Relaxed structures from a DFT study of a free-standing (110) film of 8 cation layers cut from polar orthorhombic (Pca21) Hf0.5Zr0.5O2; polar axis c, Hf and Zr in alternate planes, with 3 HCl taken up on each face per 37 Å² cell

They can include metastable forms, forms that only their symmetry keeps from distorting, and reference structures, such as a clean host or a free molecule. Many lattices were held, and may come from another functional. Learned potentials proposed many of the starting structures, and made any amorphous part.

A film (6 Cl, 6 H, 8 Hf, 32 O and 8 Zr atoms), relaxed in r2SCAN+rVV10:
60
Lattice="5.0607 0 0 0 7.2744 0 0 0 31.4" pbc="T T F"
Cl 0.829 7.14 6.993
H 0.353 1.923 7.182
Cl 2.693 4.042 7.169
H 4.321 3.104 7.328
O 0.183 2.812 7.561
H 4.269 5.152 8.283
Cl 3.322 0.731 8.646
O 4.873 5.192 9.059
Zr 1.299 3.533 9.304
Hf 1.118 7.005 9.424
O 2.219 5.371 9.694
O 0.684 1.678 9.986
O 3.067 3.183 10.38
Hf 3.74 5.19 10.996
Zr 3.882 1.513 11.122
O 5.051 6.802 11.194
O 0.405 3.969 11.298
O 2.55 7.197 11.302
O 0.028 1.705 12.785
O 2.958 4.705 12.77
O 2.561 1.954 12.935
Zr 1.3 0.021 12.981
Hf 1.228 3.561 13.122
O 0.498 5.51 13.601
O 3.068 7.029 14.118
Hf 3.787 1.696 14.631
Zr 3.78 5.23 14.746
O 5.042 3.365 14.829
O 0.526 0.601 14.967
O 2.515 3.544 14.996
O 3.056 1.185 16.436
O 5.044 5.517 16.408
O 2.511 5.696 16.573
Zr 1.25 3.83 16.657
Hf 1.257 0.09 16.771
O 0.537 2.032 17.283
O 3.03 3.552 17.799
Hf 3.758 5.5 18.281
Zr 3.829 1.765 18.421
O 0.03 7.108 18.466
O 2.558 0.08 18.619
O 0.429 4.358 18.633
O 0.015 1.865 20.102
O 2.936 5.09 20.105
O 2.517 2.259 20.205
Zr 1.349 0.276 20.28
Hf 1.208 3.873 20.408
O 0.534 5.88 21.021
O 3.21 0.109 21.416
O 4.748 3.692 21.71
Hf 3.646 2.057 21.975
Zr 3.829 5.529 22.1
O 2.342 3.871 22.343
Cl 0.789 1.058 22.757
H 1.739 3.908 23.12
O 2.711 6.248 23.841
H 1.787 5.958 24.074
Cl 0.161 5.023 24.236
H 2.88 7.139 24.219
Cl 3.356 1.922 24.407

A film (6 Cl, 6 H, 8 Hf, 32 O and 8 Zr atoms), relaxed in r2SCAN+rVV10:
60
Lattice="5.0607 0 0 0 7.2744 0 0 0 32" pbc="T T F"
H 4.293 5.567 6.979
O 3.666 5.097 7.549
H 2.829 5.59 7.488
Cl 1.021 6.986 7.569
Cl 1.135 3.166 7.722
H 4.335 5.193 8.839
Cl 3.406 0.765 9.255
O 4.885 5.229 9.736
Hf 1.128 7 10.02
Zr 1.254 3.564 10.054
O 2.292 5.37 10.164
O 0.674 1.677 10.609
O 3.072 3.203 11.018
Hf 3.724 5.227 11.588
Zr 3.87 1.501 11.737
O 5.059 6.812 11.834
O 2.538 7.165 11.884
O 0.382 4.002 11.971
O 0.022 1.712 13.4
O 2.953 4.714 13.386
O 2.553 1.942 13.541
Zr 1.289 0.021 13.598
Hf 1.235 3.565 13.768
O 0.509 5.516 14.253
O 3.076 7.033 14.722
Hf 3.785 1.695 15.243
Zr 3.774 5.233 15.359
O 5.037 3.367 15.46
O 0.533 0.613 15.58
O 2.513 3.536 15.614
O 5.038 5.526 17.028
O 3.063 1.179 17.05
O 2.506 5.697 17.184
Zr 1.243 3.836 17.277
Hf 1.254 0.093 17.387
O 0.542 2.034 17.906
O 3.031 3.554 18.411
Hf 3.755 5.504 18.894
Zr 3.826 1.766 19.036
O 0.027 7.111 19.085
O 2.555 0.08 19.232
O 0.428 4.362 19.248
O 0.012 1.869 20.718
O 2.936 5.091 20.72
O 2.514 2.26 20.818
Zr 1.345 0.278 20.893
Hf 1.206 3.876 21.024
O 0.534 5.882 21.637
O 3.208 0.111 22.029
O 4.746 3.694 22.325
Hf 3.644 2.059 22.589
Zr 3.827 5.532 22.715
O 2.34 3.873 22.957
Cl 0.787 1.06 23.37
H 1.737 3.91 23.734
O 2.711 6.251 24.458
H 1.786 5.961 24.689
H 2.879 7.142 24.834
Cl 0.16 5.024 24.85
Cl 3.355 1.925 25.021

A film (6 Cl, 6 H, 8 Hf, 32 O and 8 Zr atoms), relaxed in r2SCAN+rVV10:
60
Lattice="5.0607 0 0 0 7.2744 0 0 0 31.7" pbc="T T F"
Cl 0.835 7.141 7.005
H 0.357 1.922 7.194
Cl 2.697 4.04 7.179
H 4.324 3.103 7.34
O 0.187 2.812 7.573
H 4.274 5.154 8.293
Cl 3.327 0.732 8.657
O 4.877 5.193 9.07
Zr 1.304 3.534 9.313
Hf 1.123 7.006 9.435
O 2.224 5.372 9.703
O 0.689 1.679 9.997
O 3.072 3.184 10.39
Hf 3.745 5.191 11.006
Zr 3.886 1.514 11.132
O 5.055 6.804 11.206
O 0.41 3.971 11.308
O 2.554 7.198 11.312
O 0.033 1.707 12.795
O 2.963 4.706 12.779
O 2.566 1.955 12.945
Zr 1.305 0.022 12.991
Hf 1.233 3.562 13.131
O 0.504 5.511 13.611
O 3.075 7.031 14.127
Hf 3.792 1.697 14.642
O 5.046 3.367 14.839
Zr 3.784 5.231 14.756
O 0.534 0.604 14.976
O 2.52 3.544 15.005
O 3.063 1.186 16.447
O 5.048 5.521 16.416
O 2.515 5.697 16.579
Zr 1.254 3.832 16.665
Hf 1.262 0.095 16.781
O 0.543 2.035 17.293
O 3.036 3.552 17.806
Hf 3.766 5.502 18.283
Zr 3.834 1.767 18.436
O 0.034 7.112 18.477
O 2.563 0.081 18.629
O 0.436 4.362 18.64
O 0.033 1.875 20.107
O 2.949 5.083 20.108
O 2.534 2.256 20.223
Zr 1.356 0.286 20.288
Hf 1.21 3.856 20.414
O 0.547 5.877 21.026
O 3.208 0.105 21.425
O 4.76 3.686 21.735
Hf 3.65 2.053 22.027
Zr 3.834 5.527 22.068
O 2.34 3.882 22.326
Cl 0.81 1.058 22.779
H 1.777 3.902 23.126
O 2.771 6.271 23.868
H 1.806 6.097 24.037
Cl 0.185 5.1 24.262
Cl 3.388 2.087 24.421
H 3.251 6.126 24.695
